Relaxed crystal structures

AuAl7W12O48 (P1), relaxed in r2SCAN:
{"group": "P1", "cell": {"a": 12.808, "b": 8.872, "c": 9.193, "alpha": 90.12, "beta": 91.26, "gamma": 89.85}, "sites": [["Au", "1a", 0.1204, 0.25, 0.0399], ["Al", "1a", 0.3841, 0.25, 0.524], ["Al", "1a", 0.8772, 0.2492, 0.4716], ["Al", "1a", 0.6172, 0.2565, 0.9677], ["Al", "1a", 0.8853, 0.7562, 0.9729], ["Al", "1a", 0.6145, 0.7566, 0.4726], ["Al", "1a", 0.1182, 0.7464, 0.5358], ["Al", "1a", 0.3817, 0.7463, 0.0271], ["W", "1a", 1.0026, 0.5224, 0.2532], ["W", "1a", 0.4865, 0.972, 0.7458], ["W", "1a", 0.9945, 0.4746, 0.7569], ["W", "1a", 0.5001, 0.0368, 0.2452], ["W", "1a", 0.1421, 0.1084, 0.3869], ["W", "1a", 0.3717, 0.3968, 0.8665], ["W", "1a", 0.8431, 0.1134, 0.1204], ["W", "1a", 0.6453, 0.3861, 0.6167], ["W", "1a", 0.8547, 0.8916, 0.6205], ["W", "1a", 0.6485, 0.6135, 0.1186], ["W", "1a", 0.1441, 0.8889, 0.8854], ["W", "1a", 0.3568, 0.6102, 0.386], ["O", "1a", 0.9231, 0.2599, 0.0647], ["O", "1a", 0.3107, 0.2523, 0.9576], ["O", "1a", 0.0854, 0.3996, 0.8894], ["O", "1a", 0.1579, 0.1033, 0.1913], ["O", "1a", 0.1118, 0.4069, 0.1939], ["O", "1a", 0.1153, 0.0885, 0.8894], ["O", "1a", 0.0168, 0.1727, 0.4343], ["O", "1a", 0.5069, 0.3767, 0.9066], ["O", "1a", 0.5313, 0.2839, 0.5627], ["O", "1a", 0.9812, 0.8323, 0.5702], ["O", "1a", 0.5217, 0.6674, 0.0576], ["O", "1a", 0.032, 0.7851, 0.9315], ["O", "1a", 0.47, 0.711, 0.4431], ["O", "1a", 0.4156, 0.1165, 0.3747], ["O", "1a", 0.9332, 0.3384, 0.6453], ["O", "1a", 0.5517, 0.1841, 0.1391], ["O", "1a", 0.9311, 0.6174, 0.1156], ["O", "1a", 0.574, 0.8856, 0.6231], ["O", "1a", 0.0614, 0.661, 0.3636], ["O", "1a", 0.4241, 0.8333, 0.8512], ["O", "1a", 0.3899, 0.0821, 0.6529], ["O", "1a", 0.9171, 0.4188, 0.3622], ["O", "1a", 0.5586, 0.0931, 0.8617], ["O", "1a", 0.8961, 0.5872, 0.8357], ["O", "1a", 0.5984, 0.9255, 0.335], ["O", "1a", 0.0735, 0.5822, 0.642], ["O", "1a", 0.4254, 0.9174, 0.1302], ["O", "1a", 0.3823, 0.4138, 0.3934], ["O", "1a", 0.8449, 0.0865, 0.5879], ["O", "1a", 0.6696, 0.4205, 0.0798], ["O", "1a", 0.8979, 0.9294, 0.0885], ["O", "1a", 0.6223, 0.5835, 0.5996], ["O", "1a", 0.1553, 0.9183, 0.4356], ["O", "1a", 0.3318, 0.5784, 0.9296], ["O", "1a", 0.3499, 0.3792, 0.6736], ["O", "1a", 0.8264, 0.1442, 0.3102], ["O", "1a", 0.6833, 0.332, 0.7961], ["O", "1a", 0.8412, 0.8676, 0.811], ["O", "1a", 0.6537, 0.6378, 0.3108], ["O", "1a", 0.173, 0.8383, 0.705], ["O", "1a", 0.335, 0.6599, 0.2022], ["O", "1a", 0.2387, 0.2159, 0.4788], ["O", "1a", 0.7257, 0.1316, 0.0176], ["O", "1a", 0.7483, 0.3375, 0.5005], ["O", "1a", 0.7557, 0.797, 0.5173], ["O", "1a", 0.7471, 0.7195, 0.03], ["O", "1a", 0.2484, 0.8394, 1.0028], ["O", "1a", 0.2471, 0.6593, 0.4919]]}

Al15V3W22O96 (P1), relaxed in r2SCAN:
{"group": "P1", "cell": {"a": 12.564, "b": 12.894, "c": 12.847, "alpha": 89.44, "beta": 90.19, "gamma": 89.79}, "sites": [["V", "1a", 0.1245, 0.143, 0.8935], ["V", "1a", 0.6412, 0.5081, 0.1115], ["V", "1a", 0.358, 0.9952, 0.3885], ["Al", "1a", 0.119, 0.6407, 0.3925], ["Al", "1a", 0.3891, 0.3972, 0.1426], ["Al", "1a", 0.3825, 0.8909, 0.6325], ["Al", "1a", 0.8681, 0.3636, 0.1096], ["Al", "1a", 0.8786, 0.855, 0.6058], ["Al", "1a", 0.6209, 0.605, 0.3508], ["Al", "1a", 0.6208, 0.107, 0.8592], ["Al", "1a", 0.8786, 0.8564, 0.1097], ["Al", "1a", 0.8786, 0.3581, 0.6049], ["Al", "1a", 0.6183, 0.607, 0.8657], ["Al", "1a", 0.6126, 0.1059, 0.3579], ["Al", "1a", 0.1194, 0.6424, 0.8936], ["Al", "1a", 0.128, 0.1377, 0.3931], ["Al", "1a", 0.3823, 0.3954, 0.6401], ["Al", "1a", 0.3805, 0.8954, 0.1502], ["W", "1a", -0.0031, 0.3874, 0.8637], ["W", "1a", 0.0049, 0.886, 0.3626], ["W", "1a", 0.4933, 0.863, 0.8876], ["W", "1a", 0.4985, 0.363, 0.3855], ["W", "1a", -0.0027, 0.613, 0.1363], ["W", "1a", -0.0024, 0.1119, 0.6377], ["W", "1a", 0.4999, 0.1386, 0.1125], ["W", "1a", 0.5063, 0.6374, 0.613], ["W", "1a", 0.1458, 0.2472, 0.1384], ["W", "1a", 0.1454, 0.7409, 0.6376], ["W", "1a", 0.3542, 0.6396, 0.2417], ["W", "1a", 0.3562, 0.1405, 0.7363], ["W", "1a", 0.8563, 0.1103, 0.0117], ["W", "1a", 0.8546, 0.6103, 0.5061], ["W", "1a", 0.6454, 0.0094, 0.6116], ["W", "1a", 0.8543, 0.7605, 0.8636], ["W", "1a", 0.8557, 0.2533, 0.3612], ["W", "1a", 0.646, 0.3598, 0.7589], ["W", "1a", 0.6444, 0.861, 0.2599], ["W", "1a", 0.1461, 0.8887, 0.994], ["W", "1a", 0.1436, 0.3879, 0.4927], ["W", "1a", 0.3547, 0.489, 0.8876], ["O", "1a", 0.0198, 0.303, 0.1193], ["O", "1a", 0.0189, 0.8007, 0.624], ["O", "1a", 0.4777, 0.6258, 0.3058], ["O", "1a", 0.4816, 0.1294, 0.7954], ["O", "1a", 0.982, 0.1282, 0.9456], ["O", "1a", 0.9783, 0.6306, 0.4447], ["O", "1a", 0.5241, 0.445, 0.1312], ["O", "1a", 0.5224, 0.9471, 0.6318], ["O", "1a", 0.9821, 0.7028, 0.878], ["O", "1a", 0.9814, 0.1926, 0.3781], ["O", "1a", 0.5185, 0.37, 0.7005], ["O", "1a", 0.5218, 0.8755, 0.1938], ["O", "1a", 0.0213, 0.8727, 0.0519], ["O", "1a", 0.0222, 0.3665, 0.5598], ["O", "1a", 0.4758, 0.5543, 0.8675], ["O", "1a", 0.4761, 0.0567, 0.3697], ["O", "1a", 0.061, 0.6283, 0.2577], ["O", "1a", 0.0659, 0.1296, 0.7614], ["O", "1a", 0.4311, 0.2572, 0.1291], ["O", "1a", 0.4388, 0.7577, 0.6218], ["O", "1a", 0.9368, 0.49, 0.1284], ["O", "1a", 0.9369, 0.9898, 0.6346], ["O", "1a", 0.5614, 0.1356, 0.9883], ["O", "1a", 0.5717, 0.6272, 0.4923], ["O", "1a", 0.9338, 0.3699, 0.7432], ["O", "1a", 0.9408, 0.8692, 0.241], ["O", "1a", 0.5614, 0.7433, 0.8772], ["O", "1a", 0.5652, 0.2435, 0.3699], ["O", "1a", 0.057, 0.5101, 0.8696], ["O", "1a", 0.0673, 0.0082, 0.3662], ["O", "1a", 0.4251, 0.8704, 0.0076], ["O", "1a", 0.4375, 0.3687, 0.5095], ["O", "1a", 0.0986, 0.2881, 0.883], ["O", "1a", 0.1013, 0.7872, 0.3826], ["O", "1a", 0.3981, 0.3818, 0.2893], ["O", "1a", 0.3995, 0.8787, 0.7847], ["O", "1a", 0.9017, 0.372, 0.9623], ["O", "1a", 0.9094, 0.8772, 0.4637], ["O", "1a", 0.5935, 0.4629, 0.3757], ["O", "1a", 0.5871, 0.9659, 0.8773], ["O", "1a", 0.9008, 0.712, 0.116], ["O", "1a", 0.8996, 0.2086, 0.6216], ["O", "1a", 0.6008, 0.624, 0.7152], ["O", "1a", 0.5992, 0.1189, 0.209], ["O", "1a", 0.0942, 0.6257, 0.0368], ["O", "1a", 0.0928, 0.1214, 0.5385], ["O", "1a", 0.4107, 0.5366, 0.6269], ["O", "1a", 0.4053, 0.0375, 0.1193], ["O", "1a", 0.13, 0.4951, 0.4064], ["O", "1a", 0.1403, 1.002, 0.9057], ["O", "1a", 0.3638, 0.4049, 0.997], ["O", "1a", 0.3667, 0.9146, 0.4946], ["O", "1a", 0.8607, 0.336, 0.2505], ["O", "1a", 0.8548, 0.8385, 0.7494], ["O", "1a", 0.6497, 0.2486, 0.8413], ["O", "1a", 0.6437, 0.7493, 0.3405], ["O", "1a", 0.8647, 0.5011, 0.5915], ["O", "1a", 0.8681, 0.004, 0.0983], ["O", "1a", 0.6317, 0.587, 0.0047], ["O", "1a", 0.6359, 0.0958, 0.5042], ["O", "1a", 0.1438, 0.663, 0.7522], ["O", "1a", 0.143, 0.1664, 0.2487], ["O", "1a", 0.3524, 0.753, 0.1628], ["O", "1a", 0.3523, 0.2489, 0.6533], ["O", "1a", 0.173, 0.1634, 0.025], ["O", "1a", 0.1688, 0.6583, 0.5305], ["O", "1a", 0.3313, 0.5316, 0.16], ["O", "1a", 0.3283, 0.0301, 0.6636], ["O", "1a", 0.8277, 0.2224, 0.0833], ["O", "1a", 0.8253, 0.7225, 0.5799], ["O", "1a", 0.6665, 0.5815, 0.2182], ["O", "1a", 0.6748, 0.0815, 0.7255], ["O", "1a", 0.8308, 0.8434, 0.9712], ["O", "1a", 0.8312, 0.3332, 0.4708], ["O", "1a", 0.6704, 0.4709, 0.8343], ["O", "1a", 0.6679, 0.9701, 0.3396], ["O", "1a", 0.1775, 0.777, 0.9225], ["O", "1a", 0.1713, 0.2755, 0.4197], ["O", "1a", 0.3275, 0.4122, 0.7762], ["O", "1a", 0.3326, 0.9235, 0.2804], ["O", "1a", 0.2417, 0.3443, 0.1507], ["O", "1a", 0.2439, 0.838, 0.6484], ["O", "1a", 0.2538, 0.6472, 0.3382], ["O", "1a", 0.255, 0.1567, 0.8391], ["O", "1a", 0.7561, 0.0867, 0.9189], ["O", "1a", 0.7583, 0.5892, 0.4089], ["O", "1a", 0.7392, 0.4174, 0.0937], ["O", "1a", 0.7459, 0.9155, 0.5895], ["O", "1a", 0.7567, 0.6632, 0.8535], ["O", "1a", 0.7553, 0.1587, 0.3472], ["O", "1a", 0.7436, 0.3468, 0.6602], ["O", "1a", 0.7454, 0.8501, 0.1642], ["O", "1a", 0.2392, 0.9121, 0.092], ["O", "1a", 0.2455, 0.411, 0.5849], ["O", "1a", 0.2514, 0.5808, 0.9071], ["O", "1a", 0.2593, 0.085, 0.4072]]}

Al7GeW12O48 (P1), relaxed in r2SCAN:
{"group": "P1", "cell": {"a": 12.656, "b": 12.914, "c": 12.831, "alpha": 88.89, "beta": 89.85, "gamma": 89.42}, "sites": [["Ge", "1a", 0.119, 0.1396, 0.8919], ["Ge", "1a", 0.6176, 0.6089, 0.8591], ["Al", "1a", 0.1179, 0.6397, 0.3886], ["Al", "1a", 0.3829, 0.3962, 0.1483], ["Al", "1a", 0.3831, 0.8892, 0.6383], ["Al", "1a", 0.8871, 0.354, 0.1083], ["Al", "1a", 0.8819, 0.8607, 0.6093], ["Al", "1a", 0.6217, 0.6121, 0.3574], ["Al", "1a", 0.6104, 0.1103, 0.8597], ["Al", "1a", 0.8837, 0.8571, 0.1092], ["Al", "1a", 0.8794, 0.3584, 0.6088], ["Al", "1a", 0.6154, 0.1116, 0.3568], ["Al", "1a", 0.1176, 0.6374, 0.89], ["Al", "1a", 0.1195, 0.1397, 0.3908], ["Al", "1a", 0.3787, 0.3891, 0.6414], ["Al", "1a", 0.3752, 0.8962, 0.1418], ["W", "1a", 0.9975, 0.3961, 0.8553], ["W", "1a", 0.0078, 0.8879, 0.3595], ["W", "1a", 0.4879, 0.8587, 0.8864], ["W", "1a", 0.5017, 0.3669, 0.3903], ["W", "1a", -0.0097, 0.6094, 0.1395], ["W", "1a", 0.9935, 0.1106, 0.6387], ["W", "1a", 0.4941, 0.1439, 0.1121], ["W", "1a", 0.5064, 0.6369, 0.6144], ["W", "1a", 0.1581, 0.2605, 0.1513], ["W", "1a", 0.1466, 0.7446, 0.6364], ["W", "1a", 0.3582, 0.6407, 0.245], ["W", "1a", 0.3574, 0.1372, 0.7348], ["W", "1a", 0.843, 0.1074, 0.0015], ["W", "1a", 0.8567, 0.6145, 0.5036], ["W", "1a", 0.6452, 0.5023, 0.1108], ["W", "1a", 0.6433, 0.0035, 0.614], ["W", "1a", 0.8525, 0.7554, 0.8621], ["W", "1a", 0.854, 0.2529, 0.3609], ["W", "1a", 0.6451, 0.3601, 0.7563], ["W", "1a", 0.643, 0.8662, 0.2532], ["W", "1a", 0.1442, 0.8719, 0.9966], ["W", "1a", 0.1419, 0.39, 0.4999], ["W", "1a", 0.3579, 0.4892, 0.8907], ["W", "1a", 0.3575, 0.998, 0.3902], ["O", "1a", 0.024, 0.3006, 0.1294], ["O", "1a", 0.0183, 0.8004, 0.6343], ["O", "1a", 0.4837, 0.634, 0.3056], ["O", "1a", 0.4877, 0.138, 0.7834], ["O", "1a", 0.9283, 0.1293, 0.8972], ["O", "1a", 0.9755, 0.6358, 0.4343], ["O", "1a", 0.5316, 0.428, 0.1359], ["O", "1a", 0.5289, 0.9287, 0.6409], ["O", "1a", 0.9836, 0.7088, 0.8672], ["O", "1a", 0.9813, 0.1961, 0.3632], ["O", "1a", 0.517, 0.3636, 0.7039], ["O", "1a", 0.5168, 0.8728, 0.1945], ["O", "1a", 0.0253, 0.8477, 0.0672], ["O", "1a", 0.0249, 0.3704, 0.5735], ["O", "1a", 0.4715, 0.5693, 0.8634], ["O", "1a", 0.4709, 0.0734, 0.3629], ["O", "1a", 0.0696, 0.6308, 0.2508], ["O", "1a", 0.0858, 0.1317, 0.7392], ["O", "1a", 0.4192, 0.2556, 0.1455], ["O", "1a", 0.4302, 0.75, 0.6309], ["O", "1a", 0.9297, 0.4875, 0.1516], ["O", "1a", 0.9308, 0.989, 0.6528], ["O", "1a", 0.542, 0.1582, 0.983], ["O", "1a", 0.5699, 0.6434, 0.4927], ["O", "1a", 0.9129, 0.3735, 0.7479], ["O", "1a", 0.9288, 0.8675, 0.2481], ["O", "1a", 0.5735, 0.7471, 0.869], ["O", "1a", 0.5718, 0.2505, 0.3662], ["O", "1a", 0.0538, 0.5208, 0.8412], ["O", "1a", 0.0721, 0.0082, 0.3474], ["O", "1a", 0.4259, 0.8528, 0.0088], ["O", "1a", 0.4394, 0.3592, 0.5134], ["O", "1a", 0.1028, 0.3066, 0.8612], ["O", "1a", 0.1049, 0.7881, 0.3752], ["O", "1a", 0.4028, 0.3933, 0.2957], ["O", "1a", 0.39, 0.8694, 0.7884], ["O", "1a", 0.921, 0.3886, 0.9711], ["O", "1a", 0.9244, 0.8875, 0.4708], ["O", "1a", 0.591, 0.4716, 0.3867], ["O", "1a", 0.5625, 0.9723, 0.8815], ["O", "1a", 0.8897, 0.7064, 0.1243], ["O", "1a", 0.8973, 0.2119, 0.6257], ["O", "1a", 0.6077, 0.6222, 0.713], ["O", "1a", 0.5987, 0.1248, 0.2037], ["O", "1a", 0.0713, 0.6066, 0.0269], ["O", "1a", 0.0702, 0.1083, 0.5241], ["O", "1a", 0.4214, 0.5297, 0.6216], ["O", "1a", 0.4128, 0.0333, 0.1158], ["O", "1a", 0.1221, 0.4934, 0.4085], ["O", "1a", 0.1211, 0.9622, 0.8958], ["O", "1a", 0.3795, 0.4048, 0.999], ["O", "1a", 0.3855, 0.907, 0.4927], ["O", "1a", 0.8442, 0.3307, 0.247], ["O", "1a", 0.839, 0.833, 0.7489], ["O", "1a", 0.6598, 0.2463, 0.8329], ["O", "1a", 0.6512, 0.7515, 0.3306], ["O", "1a", 0.8686, 0.5048, 0.5882], ["O", "1a", 0.8866, 1.0001, 0.0819], ["O", "1a", 0.6206, 0.5919, 0.003], ["O", "1a", 0.6195, 0.0905, 0.5069], ["O", "1a", 0.1608, 0.6704, 0.7526], ["O", "1a", 0.1659, 0.1732, 0.2603], ["O", "1a", 0.3457, 0.7572, 0.1725], ["O", "1a", 0.3393, 0.2517, 0.6584], ["O", "1a", 0.2071, 0.1928, 0.0466], ["O", "1a", 0.1611, 0.6603, 0.529], ["O", "1a", 0.3529, 0.5394, 0.1536], ["O", "1a", 0.3414, 0.0264, 0.656], ["O", "1a", 0.8353, 0.2242, 0.0737], ["O", "1a", 0.8307, 0.7275, 0.5762], ["O", "1a", 0.6703, 0.5751, 0.223], ["O", "1a", 0.6738, 0.0698, 0.73], ["O", "1a", 0.8324, 0.8351, 0.9705], ["O", "1a", 0.8403, 0.3358, 0.4697], ["O", "1a", 0.6588, 0.4701, 0.8412], ["O", "1a", 0.6569, 0.9734, 0.3369], ["O", "1a", 0.1832, 0.7544, 0.9372], ["O", "1a", 0.1663, 0.2729, 0.4348], ["O", "1a", 0.3336, 0.4171, 0.7781], ["O", "1a", 0.3274, 0.9296, 0.2761], ["O", "1a", 0.2417, 0.3704, 0.1656], ["O", "1a", 0.2437, 0.8431, 0.6329], ["O", "1a", 0.2575, 0.6353, 0.3415], ["O", "1a", 0.2714, 0.1345, 0.843], ["O", "1a", 0.7209, 0.076, 0.943], ["O", "1a", 0.7553, 0.5933, 0.4123], ["O", "1a", 0.7499, 0.417, 0.0843], ["O", "1a", 0.7485, 0.9188, 0.5821], ["O", "1a", 0.7583, 0.6501, 0.8588], ["O", "1a", 0.7555, 0.1553, 0.3586], ["O", "1a", 0.735, 0.3587, 0.6508], ["O", "1a", 0.7427, 0.8638, 0.1558], ["O", "1a", 0.2438, 0.9167, 0.0823], ["O", "1a", 0.2482, 0.4203, 0.5837], ["O", "1a", 0.2458, 0.5657, 0.9148], ["O", "1a", 0.2513, 0.0801, 0.4251]]}

Al8CrW11O48 (P2), relaxed in r2SCAN:
{"group": "P2", "cell": {"a": 12.596, "b": 9.045, "c": 9.11, "beta": 89.85}, "sites": [["Cr", "1a", 0, 0.524, 0], ["W", "1d", 0.5, 0.978, 0.5], ["W", "1b", 0, 0.4773, 0.5], ["W", "1c", 0.5, 0.0211, 0], ["W", "2e", 0.1437, 0.103, 0.1307], ["W", "2e", 0.3556, 0.398, 0.6307], ["W", "2e", 0.854, 0.898, 0.371], ["W", "2e", 0.6467, 0.6, 0.8727], ["Al", "2e", 0.1187, 0.2544, 0.7852], ["Al", "2e", 0.3798, 0.2482, 0.2857], ["Al", "2e", 0.8842, 0.749, 0.7218], ["Al", "2e", 0.6174, 0.7489, 0.2161], ["O", "2e", 0.02, 0.1814, 0.1791], ["O", "2e", 0.4791, 0.3167, 0.6756], ["O", "2e", 0.9766, 0.818, 0.3184], ["O", "2e", 0.5236, 0.6802, 0.8251], ["O", "2e", 0.0666, 0.3663, 0.6299], ["O", "2e", 0.4369, 0.1317, 0.1343], ["O", "2e", 0.9406, 0.6276, 0.8777], ["O", "2e", 0.56, 0.8668, 0.3644], ["O", "2e", 0.0881, 0.4173, 0.9188], ["O", "2e", 0.4011, 0.0913, 0.4197], ["O", "2e", 0.9055, 0.5908, 0.5898], ["O", "2e", 0.5975, 0.9065, 0.0818], ["O", "2e", 0.1422, 0.0917, 0.6583], ["O", "2e", 0.3595, 0.4065, 0.1565], ["O", "2e", 0.8635, 0.908, 0.8498], ["O", "2e", 0.6346, 0.5919, 0.3476], ["O", "2e", 0.1702, 0.1441, 0.944], ["O", "2e", 0.3279, 0.3633, 0.4432], ["O", "2e", 0.8333, 0.8644, 0.5611], ["O", "2e", 0.6697, 0.6312, 0.0621], ["O", "2e", 0.244, 0.1774, 0.2445], ["O", "2e", 0.2546, 0.3264, 0.7467], ["O", "2e", 0.7524, 0.818, 0.2634], ["O", "2e", 0.7487, 0.6798, 0.7645]]}

Al8UW11O48 (P2), relaxed in r2SCAN:
{"group": "P2", "cell": {"a": 12.707, "b": 8.936, "c": 9.237, "beta": 91.79}, "sites": [["U", "1a", 0, 0.4704, 0], ["W", "1d", 0.5, 0.9708, 0.5], ["W", "1b", 0, 0.4782, 0.5], ["W", "1c", 0.5, 0.0346, 0], ["W", "2e", 0.1388, 0.1097, 0.1267], ["W", "2e", 0.3554, 0.3897, 0.6283], ["W", "2e", 0.8599, 0.8916, 0.3713], ["W", "2e", 0.6479, 0.6131, 0.8674], ["Al", "2e", 0.1254, 0.2506, 0.7807], ["Al", "2e", 0.3789, 0.2518, 0.2808], ["Al", "2e", 0.8855, 0.7414, 0.719], ["Al", "2e", 0.6192, 0.7515, 0.2181], ["O", "2e", 0.0244, 0.2261, 0.1531], ["O", "2e", 0.4823, 0.3229, 0.6773], ["O", "2e", 0.9718, 0.789, 0.3242], ["O", "2e", 0.5208, 0.6802, 0.8177], ["O", "2e", 0.0643, 0.3654, 0.6327], ["O", "2e", 0.4305, 0.1463, 0.1231], ["O", "2e", 0.9306, 0.6155, 0.8631], ["O", "2e", 0.5671, 0.8573, 0.3767], ["O", "2e", 0.1281, 0.4198, 0.9032], ["O", "2e", 0.4075, 0.0867, 0.4057], ["O", "2e", 0.8991, 0.5853, 0.5793], ["O", "2e", 0.5904, 0.9187, 0.0964], ["O", "2e", 0.1137, 0.0834, 0.664], ["O", "2e", 0.3497, 0.4171, 0.1612], ["O", "2e", 0.8871, 0.9201, 0.8364], ["O", "2e", 0.6499, 0.5836, 0.3347], ["O", "2e", 0.1679, 0.1269, 0.9412], ["O", "2e", 0.3314, 0.3615, 0.4401], ["O", "2e", 0.8398, 0.8667, 0.5592], ["O", "2e", 0.6677, 0.6486, 0.0551], ["O", "2e", 0.2438, 0.1752, 0.2386], ["O", "2e", 0.2618, 0.2879, 0.7276], ["O", "2e", 0.7517, 0.8285, 0.2633], ["O", "2e", 0.7433, 0.7046, 0.7618]]}

TlAl7W12O48 (P1), relaxed in r2SCAN:
{"group": "P1", "cell": {"a": 12.734, "b": 9.039, "c": 9.2, "alpha": 89.93, "beta": 90.84, "gamma": 89.33}, "sites": [["Tl", "1a", 0.1253, 0.2447, 0.0284], ["Al", "1a", 0.3853, 0.2504, 0.5282], ["Al", "1a", 0.8797, 0.2485, 0.4729], ["Al", "1a", 0.6206, 0.2519, 0.9682], ["Al", "1a", 0.8799, 0.745, 0.97], ["Al", "1a", 0.6149, 0.7515, 0.472], ["Al", "1a", 0.1139, 0.7427, 0.5298], ["Al", "1a", 0.3813, 0.75, 0.031], ["W", "1a", 0.9982, 0.5334, 0.2588], ["W", "1a", 0.4915, 0.9751, 0.7493], ["W", "1a", 0.9877, 0.4779, 0.7417], ["W", "1a", 0.5024, 0.0291, 0.2503], ["W", "1a", 0.1454, 0.1066, 0.402], ["W", "1a", 0.3664, 0.402, 0.8711], ["W", "1a", 0.8515, 0.0977, 0.1193], ["W", "1a", 0.645, 0.3878, 0.6166], ["W", "1a", 0.852, 0.8924, 0.6262], ["W", "1a", 0.6458, 0.606, 0.1179], ["W", "1a", 0.1417, 0.8676, 0.8831], ["W", "1a", 0.3565, 0.6044, 0.38], ["O", "1a", 0.9567, 0.203, 0.0536], ["O", "1a", 0.2874, 0.2816, 0.9746], ["O", "1a", 0.08, 0.4184, 0.8759], ["O", "1a", 0.1638, 0.1, 0.2108], ["O", "1a", 0.1052, 0.4216, 0.2011], ["O", "1a", 0.1205, 0.0616, 0.8656], ["O", "1a", 0.0177, 0.1726, 0.4423], ["O", "1a", 0.4969, 0.3557, 0.9187], ["O", "1a", 0.5304, 0.2879, 0.5688], ["O", "1a", 0.9805, 0.8338, 0.5815], ["O", "1a", 0.5194, 0.6656, 0.0596], ["O", "1a", 0.0244, 0.7835, 0.9419], ["O", "1a", 0.4685, 0.7067, 0.4356], ["O", "1a", 0.4239, 0.1201, 0.3806], ["O", "1a", 0.9256, 0.3294, 0.6521], ["O", "1a", 0.5581, 0.1619, 0.1335], ["O", "1a", 0.9217, 0.6008, 0.1096], ["O", "1a", 0.5686, 0.8771, 0.6216], ["O", "1a", 0.0515, 0.6867, 0.353], ["O", "1a", 0.4279, 0.8493, 0.865], ["O", "1a", 0.3943, 0.0889, 0.6628], ["O", "1a", 0.9188, 0.4224, 0.3715], ["O", "1a", 0.5738, 0.0903, 0.8544], ["O", "1a", 0.891, 0.5969, 0.8194], ["O", "1a", 0.6013, 0.9188, 0.3386], ["O", "1a", 0.0626, 0.5698, 0.6104], ["O", "1a", 0.4209, 0.9107, 0.147], ["O", "1a", 0.3834, 0.4122, 0.3989], ["O", "1a", 0.8405, 0.0813, 0.5802], ["O", "1a", 0.6609, 0.4138, 0.0847], ["O", "1a", 0.8784, 0.9044, 0.1053], ["O", "1a", 0.6207, 0.5809, 0.5947], ["O", "1a", 0.1587, 0.9215, 0.4588], ["O", "1a", 0.3424, 0.5898, 0.9133], ["O", "1a", 0.3476, 0.3778, 0.6812], ["O", "1a", 0.8339, 0.1511, 0.3026], ["O", "1a", 0.6792, 0.3425, 0.7994], ["O", "1a", 0.8376, 0.8758, 0.8181], ["O", "1a", 0.6569, 0.6379, 0.3086], ["O", "1a", 0.172, 0.7941, 0.7111], ["O", "1a", 0.3357, 0.6435, 0.1935], ["O", "1a", 0.2428, 0.2151, 0.4892], ["O", "1a", 0.7413, 0.1478, 0.0112], ["O", "1a", 0.7469, 0.3321, 0.4997], ["O", "1a", 0.755, 0.7933, 0.5252], ["O", "1a", 0.7405, 0.7037, 0.0166], ["O", "1a", 0.2465, 0.8312, 1.0068], ["O", "1a", 0.2429, 0.6545, 0.4783]]}

Al8OsW11O48 (P2), no spin, relaxed in r2SCAN:
{"group": "P2", "cell": {"a": 12.685, "b": 9.118, "c": 9.012, "beta": 89.61}, "sites": [["Os", "1a", 0, 0.5225, 0], ["W", "1d", 0.5, 0.9789, 0.5], ["W", "1b", 0, 0.4704, 0.5], ["W", "1c", 0.5, 0.0217, 0], ["W", "2e", 0.1451, 0.1053, 0.1325], ["W", "2e", 0.3555, 0.3967, 0.634], ["W", "2e", 0.8577, 0.8914, 0.362], ["W", "2e", 0.6448, 0.6016, 0.8677], ["Al", "2e", 0.1202, 0.2459, 0.7847], ["Al", "2e", 0.3805, 0.25, 0.2848], ["Al", "2e", 0.882, 0.7459, 0.7272], ["Al", "2e", 0.6177, 0.7493, 0.2155], ["O", "2e", 0.02, 0.1782, 0.1807], ["O", "2e", 0.4789, 0.3177, 0.6775], ["O", "2e", 0.9761, 0.8098, 0.2959], ["O", "2e", 0.5218, 0.6804, 0.8227], ["O", "2e", 0.0721, 0.3627, 0.6276], ["O", "2e", 0.4359, 0.1328, 0.1333], ["O", "2e", 0.9142, 0.6488, 0.9127], ["O", "2e", 0.5617, 0.8662, 0.3664], ["O", "2e", 0.0958, 0.3927, 0.9402], ["O", "2e", 0.4024, 0.0917, 0.4179], ["O", "2e", 0.9134, 0.5816, 0.6062], ["O", "2e", 0.5961, 0.9078, 0.083], ["O", "2e", 0.1392, 0.0853, 0.6556], ["O", "2e", 0.3625, 0.4091, 0.1561], ["O", "2e", 0.8541, 0.9138, 0.838], ["O", "2e", 0.6376, 0.5895, 0.3433], ["O", "2e", 0.1709, 0.1305, 0.9405], ["O", "2e", 0.3296, 0.3633, 0.4442], ["O", "2e", 0.8437, 0.8495, 0.5527], ["O", "2e", 0.6698, 0.6361, 0.0575], ["O", "2e", 0.2441, 0.1869, 0.2426], ["O", "2e", 0.2556, 0.3191, 0.7484], ["O", "2e", 0.7519, 0.818, 0.2597], ["O", "2e", 0.7443, 0.6791, 0.7527]]}
